Relaxed structures: In0.1875Ga0.8125As/Al0.4375Ga0.5625As on GaAs(001)

Each layer is strained to the substrate's lattice, and an alloy is one quasirandom cell.

A superlattice of the two layers (Al10As48Ga34In4), relaxed in r2SCAN:
96
Lattice="7.9917 0 0 0 7.9917 0 0 0 34.4215" pbc="T T T"
Ga 3.998 0 0.723
Ga 3.998 3.996 0.721
In 7.991 0.004 0.766
Ga 7.99 3.997 0.755
As 2.024 3.997 2.167
As 5.968 3.998 2.169
As 2.116 0.001 2.25
As 5.877 0.001 2.252
Ga 2.056 2.016 3.622
Ga 5.936 2.016 3.623
Ga 2.056 5.978 3.622
Ga 5.936 5.978 3.623
As 0 2 4.923
As 0.001 5.993 4.924
As 3.996 2.012 5.136
As 3.996 5.981 5.135
In 0 0.001 6.556
Ga 3.996 0.001 6.571
In 0 3.996 6.559
Ga 3.996 3.997 6.567
As 2.089 0 8.098
As 5.903 0 8.098
As 2.103 3.996 8.078
As 5.889 3.996 8.078
Ga 2.053 2.011 9.498
Ga 5.938 2.011 9.498
Ga 2.053 5.981 9.498
Ga 5.938 5.981 9.498
As 0 2.084 10.827
As 0 5.908 10.827
As 3.996 1.996 10.992
As 3.996 5.996 10.992
Ga 0 3.996 12.342
In 0 0 12.36
Ga 3.996 0 12.415
Ga 3.996 3.996 12.404
As 1.985 3.996 13.804
As 6.007 3.995 13.803
As 2.077 0 13.9
As 5.915 0 13.899
Ga 2.008 2.02 15.264
Ga 5.984 2.02 15.265
Ga 2.008 5.971 15.264
Ga 5.983 5.971 15.263
As 0 2.001 16.675
As 3.996 2.022 16.695
As 3.996 5.968 16.694
As 7.99 5.99 16.672
Al 0.001 3.997 18.092
Ga 3.996 3.997 18.131
Al 0.001 7.989 18.084
Ga 3.997 7.99 18.088
As 1.995 0.002 19.509
As 5.997 -0.001 19.508
As 1.989 3.993 19.525
As 6.004 3.995 19.524
Al 1.998 1.995 20.935
Ga 5.993 1.996 20.938
Ga 1.998 5.995 20.934
Ga 5.993 5.995 20.935
As 0.002 1.992 22.353
As 3.994 1.997 22.352
As 0 5.998 22.353
As 3.996 5.994 22.351
Ga 3.998 3.997 23.769
Ga 7.99 3.997 23.766
Ga 3.999 7.99 23.77
Al 7.991 7.991 23.771
As 1.995 0 25.187
As 5.997 0.001 25.188
As 1.999 3.995 25.192
As 5.994 3.993 25.193
Al 1.997 1.994 26.606
Al 5.994 1.993 26.612
Al 1.995 5.997 26.602
Ga 5.992 5.995 26.607
As 0.001 1.995 28.03
As 3.995 1.989 28.02
As 0.002 5.996 28.029
As 3.993 6.002 28.02
Al 0 3.997 29.443
Ga 3.998 3.997 29.421
Al 0 7.989 29.452
Ga 3.998 7.99 29.462
As 2.013 3.994 30.842
As 5.98 3.995 30.843
As 1.993 0.001 30.881
As 5.999 0 30.882
Al 2.014 2.016 32.279
Ga 5.977 2.016 32.285
Ga 2.013 5.975 32.28
Ga 5.977 5.976 32.281
As 3.993 1.998 33.722
As 0.003 2.092 33.66
As 7.991 5.906 33.663
As 3.995 5.993 33.722
